Relaxed structures from a DFT study of EtNH2 adsorbed on bare W(110)

They can include metastable forms and reference structures, such as a clean host or a free molecule. Learned potentials proposed many of the starting structures, and made any amorphous part.

A slab (C2H7NW64), relaxed in r2SCAN+rVV10 with the first 32 atoms held:
74
Lattice="10.9511 0 0 -3.6504 10.3248 0 0 0 28" pbc="T T F"
W 0.913 1.291 5
W 3.65 1.291 5
W 6.388 1.291 5
W 9.126 1.291 5
W 0 3.872 5
W 2.738 3.872 5
W 5.476 3.872 5
W 8.213 3.872 5
W -0.913 6.453 5
W 1.825 6.453 5
W 4.563 6.453 5
W 7.301 6.453 5
W -1.825 9.034 5
W 0.913 9.034 5
W 3.65 9.034 5
W 6.388 9.034 5
W 0 0 7.235
W 2.738 0 7.235
W 5.476 0 7.235
W 8.213 0 7.235
W -0.913 2.581 7.235
W 1.825 2.581 7.235
W 4.563 2.581 7.235
W 7.301 2.581 7.235
W -1.825 5.162 7.235
W 0.913 5.162 7.235
W 3.65 5.162 7.235
W 6.388 5.162 7.235
W -2.738 7.744 7.235
W 0 7.744 7.235
W 2.738 7.744 7.235
W 5.476 7.744 7.235
W 0.912 1.29 9.478
W 3.651 1.287 9.475
W 6.388 1.292 9.475
W 9.125 1.291 9.48
W -0.003 3.871 9.474
W 2.736 3.87 9.474
W 5.461 3.881 9.485
W 8.212 3.871 9.475
W 1.839 6.443 9.485
W -0.912 6.454 9.475
W 4.564 6.455 9.475
W 7.303 6.453 9.476
W -1.824 9.034 9.481
W 0.913 9.032 9.475
W 3.65 9.036 9.475
W 6.389 9.035 9.479
W 8.212 0.002 11.643
W 1.816 2.571 11.627
W 4.562 2.565 11.625
W 7.299 2.584 11.645
W 10.034 2.581 11.643
W -1.825 5.162 11.644
W 0.899 5.151 11.624
W 6.405 5.173 11.623
W -2.734 7.743 11.645
W 0.005 7.739 11.646
W 2.743 7.758 11.626
W 5.483 7.753 11.633
W -0.912 10.319 11.642
W 1.825 10.324 11.643
W 7.3 10.323 11.65
W 3.645 5.157 11.778
N 3.674 5.164 14.045
H 4.525 5.664 14.294
H 2.907 5.78 14.31
H 4.391 3.253 14.482
H 2.643 3.431 14.575
C 3.589 3.911 14.836
C 3.704 4.157 16.327
H 4.659 4.623 16.579
H 2.899 4.805 16.683
H 3.639 3.212 16.868

A slab (C2H7NW64), relaxed in r2SCAN+rVV10 with the first 32 atoms held:
74
Lattice="10.9511 0 0 -3.6504 10.3248 0 0 0 28" pbc="T T F"
W 0.913 1.291 5
W 3.65 1.291 5
W 6.388 1.291 5
W 9.126 1.291 5
W 0 3.872 5
W 2.738 3.872 5
W 5.476 3.872 5
W 8.213 3.872 5
W -0.913 6.453 5
W 1.825 6.453 5
W 4.563 6.453 5
W 7.301 6.453 5
W -1.825 9.034 5
W 0.913 9.034 5
W 3.65 9.034 5
W 6.388 9.034 5
W 0 0 7.235
W 2.738 0 7.235
W 5.476 0 7.235
W 8.213 0 7.235
W -0.913 2.581 7.235
W 1.825 2.581 7.235
W 4.563 2.581 7.235
W 7.301 2.581 7.235
W -1.825 5.162 7.235
W 0.913 5.162 7.235
W 3.65 5.162 7.235
W 6.388 5.162 7.235
W -2.738 7.744 7.235
W 0 7.744 7.235
W 2.738 7.744 7.235
W 5.476 7.744 7.235
W 0.913 1.292 9.474
W 3.65 1.291 9.479
W 6.388 1.29 9.478
W 9.127 1.288 9.477
W -0.014 3.882 9.484
W 2.737 3.871 9.474
W 5.473 3.871 9.475
W 8.212 3.87 9.474
W 7.314 6.443 9.484
W -0.912 6.455 9.474
W 1.827 6.453 9.477
W 4.564 6.454 9.475
W -1.825 9.037 9.475
W 0.913 9.035 9.478
W 3.651 9.033 9.481
W 6.388 9.033 9.476
W 0 -0.001 11.644
W 2.737 0.003 11.644
W 5.475 0 11.648
W 1.823 2.583 11.64
W 4.56 2.581 11.644
W 7.292 2.572 11.632
W 10.032 2.566 11.624
W 0.924 5.173 11.624
W 3.65 5.162 11.643
W 6.374 5.153 11.623
W 2.742 7.744 11.644
W 5.479 7.741 11.646
W -2.734 7.76 11.623
W 0.005 7.754 11.632
W 4.563 10.32 11.645
W -1.82 5.158 11.778
N 9.111 5.165 14.045
H 8.195 4.801 14.303
H -1.84 6.148 14.308
H -0.819 3.407 14.522
H 0.167 4.859 14.528
C -0.803 4.456 14.835
C -1.016 4.595 16.329
H 8.972 4.177 16.631
H -0.983 5.642 16.637
H -0.234 4.06 16.87

A slab (C2H7NW64), relaxed in r2SCAN+rVV10 with the first 32 atoms held:
74
Lattice="10.9511 0 0 -3.6504 10.3248 0 0 0 28" pbc="T T F"
W 0.913 1.291 5
W 3.65 1.291 5
W 6.388 1.291 5
W 9.126 1.291 5
W 0 3.872 5
W 2.738 3.872 5
W 5.476 3.872 5
W 8.213 3.872 5
W -0.913 6.453 5
W 1.825 6.453 5
W 4.563 6.453 5
W 7.301 6.453 5
W -1.825 9.034 5
W 0.913 9.034 5
W 3.65 9.034 5
W 6.388 9.034 5
W 0 0 7.235
W 2.738 0 7.235
W 5.476 0 7.235
W 8.213 0 7.235
W -0.913 2.581 7.235
W 1.825 2.581 7.235
W 4.563 2.581 7.235
W 7.301 2.581 7.235
W -1.825 5.162 7.235
W 0.913 5.162 7.235
W 3.65 5.162 7.235
W 6.388 5.162 7.235
W -2.738 7.744 7.235
W 0 7.744 7.235
W 2.738 7.744 7.235
W 5.476 7.744 7.235
W 0.912 1.29 9.478
W 3.652 1.289 9.477
W 6.388 1.292 9.475
W 9.125 1.291 9.479
W -0.003 3.87 9.473
W 2.737 3.871 9.475
W 5.462 3.882 9.486
W 8.211 3.871 9.474
W 1.839 6.443 9.483
W -0.912 6.454 9.474
W 4.564 6.454 9.475
W 7.302 6.453 9.476
W -1.825 9.033 9.481
W 0.912 9.033 9.476
W 3.65 9.037 9.474
W 6.388 9.035 9.478
W 0 0.001 11.649
W 5.475 0 11.644
W 8.212 0.003 11.644
W 1.816 2.572 11.632
W 4.556 2.564 11.626
W 7.3 2.577 11.637
W 10.035 2.582 11.644
W -1.823 5.163 11.639
W 0.896 5.153 11.62
W 6.397 5.171 11.633
W -2.733 7.746 11.642
W 0.004 7.741 11.646
W 2.743 7.758 11.623
W 5.479 7.758 11.628
W -0.912 10.321 11.646
W 3.656 5.159 11.777
H 6.383 4.948 14.132
N 3.582 5.151 14.06
H 2.615 4.876 14.218
H 3.651 6.124 14.35
H 4.52 3.325 14.481
C 4.462 4.322 14.93
C 5.834 4.928 15.084
H 5.788 5.952 15.463
H 6.435 4.329 15.771
H 3.987 4.218 15.911

A slab (C2H7NW64), relaxed in r2SCAN+rVV10 with the first 32 atoms held:
74
Lattice="10.9511 0 0 -3.6504 10.3248 0 0 0 28" pbc="T T F"
W 0.913 1.291 5
W 3.65 1.291 5
W 6.388 1.291 5
W 9.126 1.291 5
W 0 3.872 5
W 2.738 3.872 5
W 5.476 3.872 5
W 8.213 3.872 5
W -0.913 6.453 5
W 1.825 6.453 5
W 4.563 6.453 5
W 7.301 6.453 5
W -1.825 9.034 5
W 0.913 9.034 5
W 3.65 9.034 5
W 6.388 9.034 5
W 0 0 7.235
W 2.738 0 7.235
W 5.476 0 7.235
W 8.213 0 7.235
W -0.913 2.581 7.235
W 1.825 2.581 7.235
W 4.563 2.581 7.235
W 7.301 2.581 7.235
W -1.825 5.162 7.235
W 0.913 5.162 7.235
W 3.65 5.162 7.235
W 6.388 5.162 7.235
W -2.738 7.744 7.235
W 0 7.744 7.235
W 2.738 7.744 7.235
W 5.476 7.744 7.235
W 0.912 1.29 9.477
W 3.651 1.289 9.476
W 6.388 1.293 9.474
W 9.125 1.291 9.479
W -0.003 3.872 9.473
W 2.737 3.871 9.475
W 5.46 3.881 9.487
W 8.213 3.871 9.474
W 1.84 6.443 9.484
W -0.912 6.454 9.475
W 4.564 6.454 9.476
W 7.303 6.453 9.477
W -1.823 9.035 9.482
W 0.912 9.033 9.474
W 3.651 9.037 9.474
W 6.389 9.034 9.479
W 8.213 0.003 11.643
W 1.812 2.57 11.624
W 4.56 2.569 11.634
W 7.303 2.585 11.639
W 10.035 2.581 11.643
W -1.824 5.163 11.644
W 0.9 5.152 11.623
W 6.405 5.176 11.622
W -2.734 7.744 11.647
W 0.006 7.739 11.646
W 2.743 7.762 11.621
W 5.483 7.754 11.633
W -0.913 10.318 11.641
W 1.826 10.321 11.638
W 7.299 10.323 11.65
W 3.647 5.158 11.78
H 4.413 2.533 14.109
N 3.625 5.247 14.061
H 2.993 6.033 14.207
H 4.546 5.587 14.332
H 2.288 3.724 14.571
C 3.221 4.135 14.965
C 4.285 3.07 15.061
H 5.257 3.485 15.339
H 4.001 2.318 15.798
H 3.018 4.549 15.958

A slab (C2H7NW64), relaxed in rev-vdW-DF2 with the first 32 atoms held:
74
Lattice="10.9873 0 0 -3.6624 10.3589 0 0 0 28.0924" pbc="T T F"
W 0.916 1.295 5.016
W 3.662 1.295 5.016
W 6.409 1.295 5.016
W 9.156 1.295 5.016
W 0 3.885 5.016
W 2.747 3.885 5.016
W 5.494 3.885 5.016
W 8.24 3.885 5.016
W -0.916 6.474 5.016
W 1.831 6.474 5.016
W 4.578 6.474 5.016
W 7.325 6.474 5.016
W -1.831 9.064 5.016
W 0.916 9.064 5.016
W 3.662 9.064 5.016
W 6.409 9.064 5.016
W 0 0 7.259
W 2.747 0 7.259
W 5.494 0 7.259
W 8.24 0 7.259
W -0.916 2.59 7.259
W 1.831 2.59 7.259
W 4.578 2.59 7.259
W 7.325 2.59 7.259
W -1.831 5.179 7.259
W 0.916 5.179 7.259
W 3.662 5.179 7.259
W 6.409 5.179 7.259
W -2.747 7.77 7.259
W 0 7.77 7.259
W 2.747 7.77 7.259
W 5.494 7.77 7.259
W 0.916 1.295 9.505
W 3.663 1.291 9.502
W 6.41 1.296 9.502
W 9.155 1.295 9.507
W -0.003 3.883 9.502
W 2.746 3.883 9.501
W 5.479 3.894 9.511
W 8.239 3.884 9.501
W -0.914 6.475 9.501
W 1.846 6.464 9.511
W 4.579 6.475 9.503
W 7.328 6.476 9.503
W -1.83 9.064 9.507
W 0.916 9.062 9.502
W 3.663 9.067 9.502
W 6.41 9.064 9.505
W 5.494 0 11.674
W 8.24 0.003 11.676
W 1.821 2.578 11.662
W 4.576 2.576 11.658
W 7.323 2.593 11.676
W 10.067 2.59 11.676
W -1.831 5.18 11.674
W 0.903 5.167 11.657
W 6.425 5.192 11.657
W -2.742 7.769 11.677
W 0.006 7.765 11.676
W 2.753 7.786 11.658
W 5.503 7.781 11.667
W -3.663 10.357 11.681
W -0.915 10.354 11.675
W 3.659 5.175 11.8
N 3.682 5.222 14.079
H 2.894 5.831 14.335
H 4.532 5.752 14.313
H 4.449 3.327 14.541
H 2.687 3.467 14.641
C 3.629 3.977 14.893
C 3.742 4.247 16.385
H 4.693 4.745 16.63
H 2.917 4.883 16.739
H 3.703 3.301 16.944

A slab (C2H7NW64), relaxed in vdW-DF2 with the first 32 atoms held:
74
Lattice="11.2424 0 0 -3.7475 10.5994 0 0 0 28.7448" pbc="T T F"
W 0.937 1.325 5.133
W 3.747 1.325 5.133
W 6.558 1.325 5.133
W 9.369 1.325 5.133
W 0 3.975 5.133
W 2.811 3.975 5.133
W 5.622 3.975 5.133
W 8.431 3.975 5.133
W -0.937 6.625 5.133
W 1.873 6.625 5.133
W 4.684 6.625 5.133
W 7.495 6.625 5.133
W -1.874 9.274 5.133
W 0.937 9.274 5.133
W 3.747 9.274 5.133
W 6.558 9.274 5.133
W 0 0 7.428
W 2.811 0 7.428
W 5.622 0 7.428
W 8.431 0 7.428
W -0.937 2.65 7.428
W 1.873 2.65 7.428
W 4.684 2.65 7.428
W 7.495 2.65 7.428
W -1.874 5.299 7.428
W 0.937 5.299 7.428
W 3.747 5.299 7.428
W 6.558 5.299 7.428
W -2.811 7.95 7.428
W 0 7.95 7.428
W 2.811 7.95 7.428
W 5.622 7.95 7.428
W 0.937 1.325 9.729
W 3.748 1.321 9.726
W 6.559 1.327 9.726
W 9.368 1.325 9.731
W -0.004 3.974 9.726
W 2.81 3.974 9.727
W 5.605 3.986 9.737
W 8.43 3.974 9.726
W -0.935 6.626 9.725
W 1.89 6.613 9.737
W 4.685 6.624 9.731
W 7.498 6.626 9.727
W -1.873 9.274 9.732
W 0.937 9.273 9.725
W 3.748 9.278 9.726
W 6.558 9.274 9.73
W 5.621 0.001 11.949
W 1.863 2.636 11.937
W 4.68 2.635 11.932
W -1.874 5.3 11.95
W 0.922 5.287 11.932
W 6.575 5.313 11.934
W 2.817 7.972 11.93
W 5.631 7.963 11.943
W -0.936 10.595 11.95
W 8.432 0.004 11.952
W 10.301 2.649 11.951
W 7.492 2.654 11.952
W -2.806 7.95 11.952
W 0.006 7.945 11.952
W 7.494 10.598 11.958
W 3.745 5.293 12.088
N 3.749 5.394 14.456
H 4.66 5.792 14.696
H 3.066 6.119 14.685
H 4.233 3.435 15.058
H 2.511 3.803 15.056
C 3.493 4.191 15.331
C 3.563 4.521 16.827
H 4.55 4.9 17.102
H 2.817 5.271 17.101
H 3.37 3.622 17.416
